Relaxed crystal structures

HgCd3Pb2 (R-3m), relaxed in r2SCAN:
{"group": "R-3m", "cell": {"a": 5.943, "c": 14.95}, "sites": [["Hg", "3a", 0, 0, 0], ["Cd", "9d", 0.5, 0, 0.5], ["Pb", "6c", 0, 0, 0.3777]]}

ErAgPb (P-62m), relaxed in r2SCAN:
{"group": "P-62m", "cell": {"a": 7.453, "c": 4.487}, "sites": [["Er", "3f", 0.4272, 0, 0], ["Ag", "3g", 0.7526, 0, 0.5], ["Pb", "1a", 0, 0, 0], ["Pb", "2d", "1/3", "2/3", 0.5]]}

ErAuPb (F-43m), relaxed in r2SCAN:
{"group": "F-43m", "cell": {"a": 6.738}, "sites": [["Er", "4a", 0, 0, 0], ["Au", "4c", 0.25, 0.25, 0.25], ["Pb", "4b", 0.5, 0.5, 0.5]]}

ErAgPb (F-43m), relaxed in r2SCAN:
{"group": "F-43m", "cell": {"a": 6.739}, "sites": [["Er", "4a", 0, 0, 0], ["Ag", "4c", 0.25, 0.25, 0.25], ["Pb", "4b", 0.5, 0.5, 0.5]]}

SmAuPb (P63/mmc), relaxed in r2SCAN:
{"group": "P6_3/mmc", "cell": {"a": 4.792, "c": 7.713}, "sites": [["Sm", "2a", 0, 0, 0], ["Au", "2c", "1/3", "2/3", 0.25], ["Pb", "2d", "1/3", "2/3", 0.75]]}

SmAuPb (P63mc), relaxed in r2SCAN:
{"group": "P6_3mc", "cell": {"a": 4.79, "c": 7.705}, "sites": [["Sm", "2a", 0, 0, 0], ["Au", "2b", "1/3", "2/3", 0.1677], ["Pb", "2b", "1/3", "2/3", 0.7737]]}

ErCuPb (P63mc), relaxed in r2SCAN:
{"group": "P6_3mc", "cell": {"a": 4.543, "c": 7.305}, "sites": [["Er", "2a", 0, 0, 0], ["Cu", "2b", "1/3", "2/3", 0.1666], ["Pb", "2b", "1/3", "2/3", 0.7694]]}

PrAuPb (P63/mmc), relaxed in r2SCAN:
{"group": "P6_3/mmc", "cell": {"a": 4.823, "c": 7.992}, "sites": [["Pr", "2a", 0, 0, 0], ["Au", "2c", "1/3", "2/3", 0.25], ["Pb", "2d", "1/3", "2/3", 0.75]]}

TmCuPb (P63mc), relaxed in PBEsol:
{"group": "P6_3mc", "cell": {"a": 4.509, "c": 7.168}, "sites": [["Tm", "2a", 0, 0, 0], ["Cu", "2b", "1/3", "2/3", 0.1688], ["Pb", "2b", "1/3", "2/3", 0.7687]]}
